Relaxed structures from a DFT study of Ta on Si's site in Si (Fd-3m)

They can include metastable forms and reference structures, such as a clean host or a free molecule. Learned potentials proposed many of the starting structures, and made any amorphous part.

A periodic cell (Si255Ta, charge -1, net moment 2 μB), relaxed in HSE06:
256
Lattice="-10.8781 10.8781 10.8781 10.8781 -10.8781 10.8781 10.8781 10.8781 -10.8781" pbc="T T T"
Si 9.519 9.52 -9.519
Si 10.885 8.166 -8.159
Si 8.158 10.878 -8.158
Si 9.529 6.81 -6.799
Si 5.44 5.439 -5.437
Si 10.879 5.44 -5.439
Si 8.159 8.16 -5.439
Si 4.074 4.103 -4.055
Si 9.519 4.08 -4.079
Si 6.799 6.799 -4.079
Si 12.237 6.798 -4.079
Si 9.517 9.518 -4.079
Si 6.787 12.238 -4.09
Si 4.08 14.957 -4.078
Si 5.44 2.721 -2.719
Si 10.879 2.719 -2.718
Si 16.317 2.718 -2.72
Si 8.16 5.441 -2.718
Si 13.598 5.422 -2.737
Si 2.719 5.456 -2.702
Si 5.438 8.16 -2.718
Si 10.881 8.161 -2.717
Si 2.719 10.878 -2.719
Si 8.141 10.879 -2.737
Si 5.437 13.598 -2.72
Si 2.718 16.3 -2.702
Si 4.079 1.36 -1.362
Si 14.956 1.361 -1.359
Si 1.358 4.081 -1.359
Si 6.799 4.08 -1.359
Si 12.237 4.079 -1.361
Si 9.52 6.801 -1.358
Si 14.952 6.775 -1.383
Si 1.359 9.52 -1.358
Si 6.798 9.518 -1.361
Si 4.08 12.237 -1.359
Si 9.494 12.233 -1.383
Si 9.529 1.359 -1.348
Si 4.078 6.81 -1.348
Si 1.36 14.946 -1.349
Si 0 0 -0.002
Si 5.438 0 -0.002
Si 10.885 -0.001 0.007
Si 16.31 0 0.007
Si 2.719 2.719 -0.002
Si 8.159 2.719 0.002
Si 13.597 2.721 0
Si 0.001 5.438 0.001
Si 5.438 5.44 0.002
Si 10.88 5.441 0.003
Si 13.602 8.131 -0.028
Si 2.718 8.166 0.007
Si 8.16 8.161 0.003
Si -0.003 10.878 0.001
Si 5.441 10.878 0
Si 10.849 10.884 -0.028
Si 2.72 13.591 0.007
Si 0 16.316 0.001
Si 4.076 -1.357 1.358
Si 9.519 -1.36 1.361
Si 14.954 -1.362 1.363
Si 1.362 1.357 1.358
Si 6.797 1.359 1.359
Si 12.24 1.362 1.363
Si 17.676 1.361 1.361
Si -1.349 4.068 1.36
Si 4.078 4.078 1.359
Si 9.517 4.079 1.36
Si 14.957 4.082 1.36
Si 1.359 6.8 1.361
Si 6.798 6.798 1.359
Si 12.238 6.802 1.361
Si 4.081 9.521 1.363
Si 9.521 9.519 1.361
Si 1.358 12.235 1.363
Si 6.801 12.238 1.36
Si -1.36 14.959 1.359
Si 4.08 14.957 1.361
Si 1.361 17.678 1.359
Si 5.432 -2.712 2.72
Si 10.878 -2.722 2.72
Si 16.317 -2.722 2.72
Si 2.719 0 2.72
Si 8.158 0 2.72
Si 13.597 0 2.72
Si 0.007 2.712 2.72
Si 5.431 2.712 2.719
Si 10.878 2.721 2.72
Si 16.316 2.722 2.719
Si -2.703 5.422 2.719
Si 2.719 5.439 2.72
Si 8.141 5.422 2.72
Si 13.597 5.442 2.72
Si 10.85 8.131 2.725
Si -0.003 8.159 2.72
Si 5.441 8.159 2.72
Si 2.719 10.878 2.72
Si 8.161 10.878 2.72
Si -0.002 13.598 2.72
Si 5.441 13.597 2.72
Si -2.703 16.334 2.72
Si 2.719 16.317 2.72
Si 4.078 -4.078 4.08
Si 9.517 -4.079 4.08
Si 14.957 -4.082 4.08
Si 1.362 -1.357 4.081
Si 6.797 -1.359 4.08
Si 12.24 -1.362 4.076
Si 17.676 -1.36 4.078
Si -1.359 1.359 4.08
Si 4.075 1.356 4.081
Si 9.519 1.36 4.079
Si 14.954 1.362 4.076
Si -4.079 4.08 4.08
Si 1.361 4.078 4.08
Si 6.787 4.068 4.079
Si 12.237 4.082 4.08
Si -1.36 6.798 4.08
Si 4.08 6.8 4.079
Si 9.495 6.775 4.075
Si 1.358 9.521 4.077
Si 6.801 9.518 4.08
Si -1.363 12.238 4.08
Si 4.081 12.235 4.076
Si -4.057 14.981 4.075
Si 1.359 14.957 4.078
Si 12.158 9.439 4.158
Si 5.438 -5.44 5.438
Si 2.719 -2.719 5.441
Si 8.159 -2.719 5.438
Si 13.597 -2.722 5.439
Si 0 0 5.441
Si 5.438 0 5.441
Si 10.885 0 5.432
Si 16.31 0 5.432
Si -2.721 2.719 5.438
Si 2.719 2.719 5.441
Si 8.157 2.718 5.439
Si 13.597 2.722 5.439
Si 0 5.44 5.438
Si 5.437 5.438 5.439
Si 10.876 5.439 5.441
Si -2.722 8.162 5.437
Si 2.72 8.166 5.432
Si 8.159 8.157 5.441
Si -0.002 10.878 5.439
Si 5.441 10.878 5.439
Si -2.72 13.599 5.441
Si 2.719 13.59 5.432
Si 13.592 8.131 5.467
Si -5.411 10.884 5.468
Si 10.85 10.873 5.467
Si 6.798 -4.079 6.799
Si 12.236 -4.079 6.801
Si 4.079 -1.36 6.802
Si 9.529 -1.359 6.788
Si 14.956 -1.36 6.798
Si 1.359 1.36 6.802
Si 6.799 1.36 6.799
Si 12.239 1.36 6.798
Si -1.36 4.08 6.799
Si 4.08 4.08 6.799
Si 9.518 4.079 6.799
Si -4.081 6.801 6.797
Si 1.36 6.81 6.788
Si 6.798 6.799 6.799
Si 12.242 6.776 6.822
Si -1.36 9.517 6.8
Si 4.08 9.52 6.798
Si 9.495 9.523 6.822
Si -4.056 12.233 6.823
Si 1.359 12.237 6.798
Si 6.799 12.239 6.8
Si 4.079 14.946 6.788
Si 8.175 -0.001 8.142
Si 2.719 5.456 8.142
Si 8.16 -5.441 8.157
Si 5.44 -2.721 8.159
Si 10.879 -2.719 8.158
Si 2.719 0 8.162
Si -0.002 2.721 8.159
Si 5.436 2.717 8.161
Si 10.878 2.718 8.16
Si -2.722 5.441 8.157
Si 8.156 5.437 8.161
Si -5.442 8.161 8.157
Si 0 8.16 8.158
Si 5.438 8.159 8.16
Si 10.876 8.157 8.158
Si -2.703 10.879 8.176
Si 2.719 10.878 8.159
Si 8.142 10.877 8.176
Si 9.517 -9.518 9.519
Si 6.798 -6.799 9.519
Si 9.518 -4.079 9.519
Si 1.36 -1.359 9.522
Si 6.821 -1.355 9.496
Si 4.078 1.359 9.522
Si 9.518 1.36 9.518
Si -4.08 4.079 9.519
Si 1.364 4.102 9.495
Si 6.797 4.078 9.521
Si -6.798 6.798 9.519
Si -1.36 6.799 9.519
Si 4.08 6.799 9.518
Si 9.518 6.799 9.519
Si -4.078 9.517 9.519
Si 1.361 9.518 9.52
Si 6.787 9.519 9.529
Si 8.159 -8.16 10.878
Si 5.44 -5.438 10.877
Si 8.158 -2.721 10.877
Si 5.466 -0.005 10.851
Si -2.72 2.721 10.877
Si 2.714 2.747 10.851
Si 8.156 2.716 10.881
Si -5.441 5.44 10.879
Si -0.002 5.439 10.877
Si 5.436 5.437 10.881
Si -8.159 8.159 10.876
Si -2.721 8.16 10.879
Si 2.719 8.156 10.879
Si 8.157 8.159 10.879
Si 6.821 -4.102 12.243
Si 4.159 -1.439 12.158
Si 9.515 -1.36 12.238
Si 1.28 1.439 12.159
Si 6.795 1.359 12.24
Si -1.383 4.102 12.243
Si 4.078 4.076 12.239
Si -4.091 6.81 12.239
Si 1.359 6.796 12.238
Si 6.8 6.799 12.237
Si 5.466 -2.747 13.593
Ta 2.72 0 13.598
Si 8.155 0 13.598
Si -0.028 2.747 13.593
Si 5.466 2.747 13.604
Si 2.719 5.436 13.598
Si -2.737 5.456 13.597
Si 4.078 -4.076 14.957
Si 6.795 -1.358 14.957
Si -1.357 1.359 14.957
Si 4.158 1.439 15.037
Si -4.08 4.08 14.959
Si 1.36 4.076 14.957
Si 5.436 -5.437 16.315
Si -2.718 2.717 16.315
Si 2.725 2.748 16.346
Si 0.002 5.437 16.315
Si 4.078 -1.358 17.674
Si 1.361 1.359 17.674
Si -1.358 4.078 17.676
Si 2.719 0 19.034
Si 0.002 2.717 19.035
Si 1.359 -1.36 20.394

A periodic cell (Si255Ta, charge +1), relaxed in DD-r2SCAN (8.5% exact exchange):
256
Lattice="-10.8755 10.8755 10.8755 10.8755 -10.8755 10.8755 10.8755 10.8755 -10.8755" pbc="T T T"
Si 6.799 9.519 -6.795
Si 12.236 9.498 -6.811
Si 9.514 12.229 -6.805
Si 10.867 10.845 -5.464
Si 8.146 13.584 -5.45
Si 5.463 5.43 -5.407
Si 13.594 8.149 -5.439
Si 8.156 8.151 -5.438
Si 5.435 10.874 -5.437
Si 4.079 4.078 -4.071
Si 9.519 4.078 -4.076
Si 6.811 6.799 -4.06
Si 12.236 6.793 -4.078
Si 4.081 9.52 -4.068
Si 9.515 9.509 -4.079
Si 6.794 12.232 -4.077
Si 5.437 2.718 -2.713
Si 10.88 2.719 -2.72
Si 2.719 5.438 -2.713
Si 8.165 5.435 -2.708
Si 13.607 5.434 -2.732
Si 5.438 8.156 -2.711
Si 10.876 8.151 -2.719
Si 2.718 10.877 -2.711
Si 8.149 10.865 -2.722
Si 5.427 13.587 -2.722
Si 4.059 1.374 -1.361
Si 9.515 1.366 -1.36
Si 6.796 4.08 -1.356
Si 12.241 4.08 -1.366
Si 17.67 4.074 -1.362
Si 4.078 6.799 -1.355
Si 9.518 6.798 -1.353
Si 14.954 6.793 -1.361
Si 1.36 9.516 -1.355
Si 6.796 9.516 -1.354
Si 12.236 9.509 -1.361
Si 4.077 12.234 -1.354
Si 9.506 12.222 -1.361
Si 6.784 14.944 -1.361
Si 1.359 14.956 -1.353
Si 4.071 17.674 -1.361
Si 5.407 0.026 0.008
Si 10.869 0.01 0.006
Si 21.747 0 -0.002
Si 2.708 2.728 0.003
Si 8.155 2.722 0.004
Si 13.595 2.719 -0.005
Si 19.023 2.71 -0.002
Si 0.001 5.439 0.003
Si 5.438 5.44 0.004
Si 10.876 5.435 -0.001
Si 16.313 5.434 -0.002
Si 2.732 8.17 0.004
Si 8.157 8.158 0.004
Si 13.594 8.151 0
Si 0.002 10.876 0.004
Si 5.472 10.91 0.003
Si 2.72 13.595 0.004
Si 2.713 19.032 0
Si 6.859 12.297 1.336
Si 4.07 -1.358 1.36
Si 9.509 -1.337 1.366
Si 17.658 1.346 1.358
Si 1.355 1.359 1.358
Si 6.791 1.368 1.361
Si 12.235 1.366 1.361
Si 4.075 4.082 1.36
Si 9.511 4.081 1.364
Si 14.951 4.078 1.356
Si 1.365 6.804 1.358
Si 6.795 6.8 1.364
Si 12.228 6.798 1.357
Si -1.356 9.514 1.36
Si 4.099 9.537 1.36
Si 9.517 9.521 1.358
Si 1.362 12.233 1.364
Si -1.357 14.95 1.364
Si 4.083 14.956 1.358
Si 1.359 17.666 1.357
Si 5.427 -2.715 2.726
Si 16.32 -2.725 2.726
Si 2.713 0 2.719
Si 8.146 0.013 2.729
Si 13.587 0.007 2.726
Si 19.029 -0.004 2.714
Si -0.004 2.717 2.716
Si 5.433 2.724 2.722
Si 10.872 2.722 2.721
Si 16.309 2.716 2.713
Si 2.72 5.443 2.719
Si 8.147 5.439 2.728
Si 13.584 5.435 2.71
Si 0.005 8.158 2.719
Si 5.441 8.166 2.724
Si 10.871 8.158 2.718
Si -2.714 10.871 2.722
Si 2.728 10.88 2.724
Si 8.17 10.903 2.705
Si 0.001 13.586 2.728
Si 5.464 13.608 2.705
Si -2.716 16.31 2.721
Si 2.72 16.309 2.718
Si -0.003 19.022 2.71
Si 10.839 -2.641 2.804
Si 9.506 -4.076 4.092
Si 14.997 -4.07 4.126
Si 6.794 -1.36 4.082
Si 12.243 -1.315 4.126
Si 4.08 1.357 4.076
Si 9.514 1.368 4.085
Si 14.956 1.362 4.081
Si 1.359 4.077 4.072
Si 6.783 4.08 4.092
Si 12.231 4.08 4.079
Si 17.666 4.077 4.07
Si -1.361 6.798 4.072
Si 4.075 6.801 4.084
Si 9.511 6.8 4.08
Si 14.935 6.799 4.064
Si 1.362 9.514 4.084
Si 6.806 9.534 4.069
Si 12.229 9.516 4.079
Si -1.358 12.221 4.092
Si 4.096 12.245 4.069
Si 1.362 14.949 4.08
Si -4.071 14.952 4.085
Si -1.358 17.669 4.079
Si 4.077 17.667 4.079
Si 10.88 -5.432 5.441
Si 8.149 -2.715 5.448
Si 5.435 -0.001 5.44
Si 2.712 2.712 5.431
Si 8.153 2.724 5.442
Si 13.588 2.719 5.438
Si -0.006 5.432 5.428
Si 10.871 5.44 5.438
Si 16.282 5.43 5.412
Si -2.726 8.15 5.431
Si 2.716 8.154 5.449
Si 8.151 8.166 5.434
Si 13.587 8.156 5.437
Si -5.439 10.874 5.44
Si 5.442 10.88 5.434
Si -2.714 13.592 5.442
Si 2.728 13.59 5.434
Si 0.002 16.31 5.438
Si 13.597 -2.715 5.453
Si 10.867 0.026 5.468
Si 5.416 5.439 5.459
Si 0.001 10.855 5.459
Si 6.796 -4.084 6.798
Si 12.236 -4.077 6.804
Si 4.081 -1.369 6.794
Si 9.515 -1.358 6.805
Si 1.367 1.312 6.753
Si 6.799 1.357 6.795
Si 12.236 1.374 6.816
Si -1.366 4.072 6.775
Si 4.054 4.058 6.821
Si 9.515 4.082 6.8
Si 14.946 4.078 6.796
Si -4.127 6.805 6.753
Si 1.344 6.782 6.804
Si 6.791 6.801 6.8
Si 12.23 6.799 6.797
Si -1.38 9.493 6.821
Si 4.079 9.517 6.796
Si 9.515 9.537 6.776
Si -4.081 12.238 6.795
Si 1.362 12.229 6.8
Si 6.806 12.245 6.779
Si 4.099 14.953 6.776
Si -0.037 2.634 8.079
Si -2.804 5.401 8.079
Si 10.871 8.17 8.144
Si 8.151 10.88 8.148
Si 5.441 13.59 8.148
Si 10.871 -8.156 8.156
Si 8.157 -5.442 8.156
Si 5.438 -2.726 8.157
Si 10.876 -2.719 8.162
Si 2.722 -0.015 8.153
Si 8.156 0 8.162
Si 5.444 2.712 8.163
Si 10.872 2.728 8.167
Si 2.675 5.425 8.2
Si 8.156 5.443 8.156
Si 13.588 5.438 8.156
Si -0.014 8.113 8.2
Si -5.453 8.16 8.153
Si 5.427 8.154 8.159
Si -2.726 10.882 8.163
Si 2.716 10.865 8.159
Si 12.228 -6.795 9.516
Si 9.518 -4.085 9.516
Si 6.811 -1.378 9.515
Si 4.122 1.312 9.508
Si 9.517 1.359 9.52
Si 1.385 3.824 9.49
Si 6.803 4.077 9.516
Si -1.614 6.824 9.49
Si 4.071 6.782 9.531
Si 9.517 6.804 9.51
Si 1.344 9.51 9.532
Si 6.791 9.514 9.513
Si 12.23 9.516 9.515
Si -4.127 9.56 9.508
Si 4.075 12.229 9.513
Si 9.511 12.233 9.513
Ta 0.467 5.906 10.408
Si 8.165 -2.729 10.878
Si 0.005 -0.002 10.87
Si 5.463 -0.03 10.884
Si 2.796 2.634 10.912
Si 8.159 2.717 10.879
Si -2.623 2.815 10.86
Si -5.441 5.443 10.87
Si 5.447 5.432 10.882
Si 10.873 5.439 10.875
Si 2.675 8.113 10.889
Si -2.804 8.235 10.912
Si 8.156 8.158 10.87
Si 5.416 10.855 10.874
Si -1.112 4.326 11.988
Si 9.511 -6.802 12.232
Si 6.796 -4.082 12.233
Si 4.079 -1.367 12.236
Si 1.361 1.346 12.245
Si 6.805 1.353 12.237
Si 4.1 4.072 12.242
Si -4.092 6.799 12.245
Si 6.803 6.798 12.236
Si 9.515 9.514 12.232
Si 4.055 9.493 12.256
Si 1.386 6.824 12.489
Si 0.015 2.815 13.498
Si -2.623 5.454 13.498
Si 8.155 -5.441 13.592
Si 5.437 -2.724 13.595
Si 2.722 -0.01 13.602
Si 5.45 2.709 13.605
Si 2.797 5.401 13.679
Si -1.336 1.422 14.892
Si -4.017 4.102 14.892
Si 6.795 -1.357 14.951
Si 4.077 1.356 14.957
Si 1.361 4.069 14.967
Si -0.003 0.035 16.279
Si -2.706 2.733 16.286
Si 2.722 2.712 16.324
Si -5.404 5.435 16.279
Si 4.068 -1.356 17.669
Si 1.353 1.358 17.673
Si -1.358 4.08 17.668
Si 2.711 0.001 19.033

A periodic cell (Si255Ta, net moment 1 μB), relaxed in DD-r2SCAN (8.5% exact exchange):
256
Lattice="-10.8755 10.8755 10.8755 10.8755 -10.8755 10.8755 10.8755 10.8755 -10.8755" pbc="T T T"
Si 9.514 9.516 -9.514
Si 10.876 8.158 -8.157
Si 9.518 6.8 -6.798
Si 9.514 12.235 -6.799
Si 5.435 5.436 -5.435
Si 8.154 8.155 -5.441
Si 13.593 8.155 -5.441
Si 10.873 10.875 -5.441
Si 8.153 13.595 -5.441
Si 9.515 4.078 -4.078
Si 6.796 6.796 -4.078
Si 12.233 6.794 -4.085
Si 9.512 9.515 -4.085
Si 6.786 12.236 -4.09
Si 4.077 14.953 -4.075
Si 4.078 4.101 -4.047
Si 5.44 2.721 -2.709
Si 10.875 2.718 -2.719
Si 16.312 2.719 -2.718
Si 8.157 5.438 -2.718
Si 13.592 5.421 -2.739
Si 2.716 5.454 -2.699
Si 5.436 8.157 -2.719
Si 10.873 8.154 -2.727
Si 2.718 10.875 -2.719
Si 8.139 10.874 -2.739
Si 5.437 13.593 -2.719
Si 2.72 16.297 -2.699
Si 4.079 1.361 -1.353
Si 14.952 1.36 -1.359
Si 20.387 1.361 -1.353
Si 1.358 4.082 -1.353
Si 6.8 4.081 -1.354
Si 12.235 4.077 -1.363
Si 9.517 6.799 -1.36
Si 14.954 6.775 -1.391
Si 1.359 9.517 -1.359
Si 6.796 9.516 -1.363
Si 12.233 9.515 -1.375
Si 4.078 12.234 -1.359
Si 9.492 12.235 -1.391
Si 4.079 17.669 -1.353
Si 1.358 20.39 -1.353
Si 9.526 1.36 -1.348
Si 4.079 6.808 -1.348
Si 1.358 14.943 -1.348
Si -0.002 0 0.004
Si 5.439 0 0.004
Si 10.882 -0.001 0.007
Si 16.306 0.001 0.007
Si 2.718 2.721 0.004
Si 8.159 2.72 0.004
Si 13.593 2.72 -0.001
Si -0.002 5.44 0.003
Si 5.438 5.441 0.004
Si 10.876 5.438 -0.001
Si 13.591 8.126 -0.043
Si 2.718 8.164 0.007
Si 8.156 8.158 -0.002
Si 5.438 10.875 -0.001
Si 10.844 10.873 -0.044
Si 2.719 13.587 0.007
Si -0.001 16.31 0.004
Si 4.077 -1.359 1.361
Si 9.518 -1.36 1.361
Si 14.95 -1.361 1.362
Si 1.359 1.359 1.361
Si 6.798 1.36 1.361
Si 12.238 1.361 1.362
Si 17.669 1.36 1.361
Si -1.357 4.076 1.361
Si 4.078 4.08 1.361
Si 9.518 4.08 1.36
Si 14.953 4.08 1.358
Si 1.358 6.8 1.361
Si 6.798 6.799 1.36
Si 12.241 6.796 1.355
Si 4.079 9.519 1.362
Si 9.514 9.522 1.354
Si 1.357 12.232 1.362
Si 6.798 12.235 1.358
Si -1.361 14.952 1.36
Si 4.078 14.951 1.361
Si 1.359 17.671 1.361
Si 5.436 -2.718 2.72
Si 10.877 -2.721 2.719
Si 16.311 -2.721 2.719
Si 2.718 0 2.719
Si 8.158 0 2.719
Si 13.594 0 2.719
Si 19.029 0 2.719
Si 0.001 2.718 2.72
Si 5.436 2.718 2.718
Si 10.877 2.721 2.719
Si 16.311 2.721 2.719
Si -2.714 5.433 2.72
Si 2.718 5.44 2.719
Si 8.151 5.433 2.718
Si 13.594 5.438 2.719
Si 10.86 8.142 2.705
Si -0.002 8.159 2.719
Si 5.439 8.159 2.719
Si -2.719 10.876 2.719
Si 2.718 10.876 2.719
Si 8.156 10.876 2.719
Si -0.002 13.592 2.719
Si 5.439 13.592 2.719
Si -2.714 16.318 2.718
Si 2.718 16.311 2.719
Si 9.518 -4.08 4.078
Si 14.953 -4.08 4.08
Si 1.359 -1.359 4.077
Si 6.798 -1.36 4.077
Si 12.238 -1.361 4.076
Si 17.669 -1.36 4.077
Si 4.077 1.359 4.077
Si 9.518 1.36 4.077
Si 14.95 1.361 4.076
Si 1.359 4.08 4.077
Si 6.794 4.076 4.077
Si 12.235 4.08 4.08
Si -1.361 6.799 4.078
Si 4.078 6.8 4.077
Si 9.507 6.789 4.078
Si 14.947 6.796 4.084
Si -4.077 9.522 4.084
Si 1.357 9.519 4.076
Si 6.798 9.516 4.08
Si -1.361 12.235 4.08
Si 4.079 12.232 4.076
Si 9.513 12.229 4.084
Si -4.071 14.962 4.078
Si 1.358 14.951 4.077
Si 4.078 17.671 4.077
Si 12.155 9.437 4.178
Si 10.876 -5.438 5.44
Si 8.159 -2.72 5.434
Si 13.593 -2.72 5.439
Si 5.439 0 5.434
Si 10.882 0.001 5.431
Si 16.306 -0.001 5.431
Si 2.719 2.721 5.434
Si 8.159 2.72 5.434
Si 13.594 2.72 5.439
Si -5.44 5.438 5.44
Si -0.001 5.441 5.434
Si 5.438 5.44 5.435
Si 10.877 5.439 5.441
Si -2.719 8.158 5.44
Si 2.719 8.164 5.431
Si 8.157 8.159 5.441
Si -0.002 10.875 5.439
Si 5.438 10.876 5.439
Si -2.721 13.592 5.441
Si 2.718 13.587 5.431
Si 8.156 13.593 5.44
Si -0.002 16.311 5.435
Si 5.438 16.31 5.434
Si 13.597 8.126 5.481
Si -5.407 10.873 5.482
Si 10.844 10.878 5.482
Si 9.517 -6.799 6.798
Si 6.799 -4.081 6.792
Si 12.235 -4.078 6.801
Si 4.079 -1.361 6.791
Si 9.527 -1.36 6.786
Si 14.952 -1.36 6.797
Si 1.358 1.361 6.791
Si 6.8 1.361 6.791
Si 12.236 1.36 6.797
Si -1.363 4.081 6.792
Si 4.079 4.082 6.791
Si 9.516 4.079 6.797
Si -4.08 6.799 6.798
Si 1.358 6.808 6.786
Si 6.797 6.797 6.797
Si 12.234 6.775 6.829
Si -6.796 9.515 6.813
Si -1.359 9.516 6.801
Si 4.078 9.517 6.797
Si 9.492 9.516 6.829
Si -4.056 12.235 6.829
Si 1.359 12.234 6.797
Si 6.795 12.235 6.801
Si 4.079 14.943 6.786
Si 5.44 -2.721 8.147
Si 2.718 0 8.147
Si 8.173 0.002 8.137
Si -0.003 2.721 8.147
Si 5.439 2.721 8.148
Si 2.72 5.454 8.137
Si 10.873 -8.154 8.166
Si 8.157 -5.438 8.156
Si 10.875 -2.718 8.157
Si 10.876 2.719 8.156
Si -2.72 5.438 8.156
Si 8.155 5.437 8.158
Si -5.436 8.154 8.166
Si 0.001 8.157 8.157
Si 5.437 8.158 8.157
Si 10.872 8.154 8.167
Si -8.157 10.876 8.167
Si -2.703 10.874 8.177
Si 2.718 10.876 8.157
Si 8.139 10.877 8.177
Si 6.796 -6.797 9.516
Si 9.515 -4.078 9.516
Si 6.82 -1.36 9.484
Si 4.08 1.361 9.5
Si 9.517 1.359 9.513
Si -4.078 4.078 9.516
Si 1.358 4.101 9.485
Si 6.795 4.077 9.515
Si -1.36 6.796 9.516
Si 4.077 6.798 9.513
Si 9.513 6.794 9.522
Si -4.075 9.515 9.523
Si 1.36 9.516 9.517
Si 6.786 9.515 9.528
Si 5.469 0.003 10.832
Si 2.722 2.749 10.832
Si 8.154 -8.155 10.879
Si 5.435 -5.436 10.873
Si 8.155 -2.717 10.873
Si 10.874 0 10.875
Si -2.718 2.717 10.873
Si 8.156 2.717 10.874
Si -5.437 5.435 10.879
Si 0.001 5.436 10.873
Si 5.436 5.437 10.874
Si -8.157 8.155 10.879
Si -2.717 8.155 10.879
Si 2.719 8.155 10.875
Si 8.153 8.156 10.879
Si 4.158 -1.438 12.136
Si 1.279 1.438 12.136
Si 6.805 -4.086 12.236
Si 9.514 -1.359 12.233
Si 6.799 1.353 12.23
Si -1.368 4.086 12.236
Si 4.071 4.08 12.23
Si -4.082 6.8 12.236
Si 1.359 6.796 12.233
Si 6.795 6.796 12.236
Si 5.452 -2.733 13.609
Ta 2.718 0 13.595
Si -0.016 2.733 13.609
Si 5.452 2.733 13.58
Si -2.725 5.443 13.596
Si 2.718 5.438 13.595
Si 6.795 -6.796 14.953
Si -4.078 4.076 14.953
Si 1.365 4.08 14.959
Si 4.158 1.438 15.053
Si 2.715 2.749 16.357
Si 1.357 1.361 17.689
